Relaxed surfaces of Tc7OsN4 (P63/mmc)

Miller indices refer to the conventional cell with roughly a = 2.8 Å, c = 39.2 Å. A slab's termination, or an adsorbate's site, needn't be the most stable one. Unless it was free, the lattice is the bulk crystal's, which may come from another functional.

A (0001) slab (16 N, 4 Os and 28 Tc atoms), relaxed in r2SCAN with the first 38 atoms held:
48
Lattice="2.8006 0 0 0 4.8507 0 0 0 53.6597" pbc="T T F"
N 0 1.617 12.097
N 1.4 4.042 12.097
Tc 0 0 13.53
Tc 1.4 2.425 13.53
N 1.4 0.808 14.964
N 0 3.234 14.964
Tc 0 0 16.322
Tc 1.4 2.425 16.322
Tc 1.4 0.808 18.412
Tc 0 3.234 18.412
N 0 0 19.84
N 1.4 2.425 19.84
Tc 1.4 0.808 21.184
Tc 0 3.234 21.184
Os 0 0 23.335
Os 1.4 2.425 23.335
Tc 1.4 0.808 25.486
Tc 0 3.234 25.486
N 0 0 26.83
N 1.4 2.425 26.83
Tc 1.4 0.808 28.258
Tc 0 3.234 28.258
Tc 0 0 30.348
Tc 1.4 2.425 30.348
N 1.4 0.808 31.707
N 0 3.234 31.707
Tc 0 0 33.14
Tc 1.4 2.425 33.14
N 0 1.617 34.573
N 1.4 4.042 34.573
Tc 0 0 35.932
Tc 1.4 2.425 35.932
Tc 0 1.617 38.022
Tc 1.4 4.042 38.022
N 0 0 39.45
N 1.4 2.425 39.45
Tc 0 1.617 40.794
Tc 1.4 4.042 40.794
N 0 0.109 7.581
Tc 1.4 4.041 8.582
Tc 0 1.668 8.681
Tc 1.4 2.442 10.735
Tc 0 4.843 10.712
Os 0 0 42.942
Os 1.4 2.411 42.944
Tc 1.4 4.097 45.011
Tc 0 1.613 45.102
N 1.4 2.526 46.092

A (0001) slab (8 N, 2 Os and 14 Tc atoms), relaxed in r2SCAN with the first 18 atoms held:
24
Lattice="2.8006 0 0 -1.4003 2.4254 0 0 0 52.2263" pbc="T T F"
Tc 1.4 0.808 12.102
N 0 0 13.53
Tc 1.4 0.808 14.874
Os 0 0 17.025
Tc 1.4 0.808 19.176
N 0 0 20.52
Tc 1.4 0.808 21.948
Tc 0 0 24.038
N 1.4 0.808 25.396
Tc 0 0 26.83
N 0 1.617 28.263
Tc 0 0 29.622
Tc 0 1.617 31.712
N 0 0 33.14
Tc 0 1.617 34.484
Os 0 0 36.635
Tc 0 1.617 38.786
N 0 0 40.13
Tc 0 0 7.278
N 1.4 0.808 8.595
Tc 0 0 10.029
Tc 0 1.617 41.576
Tc 0 0 43.735
N 0 1.617 44.83
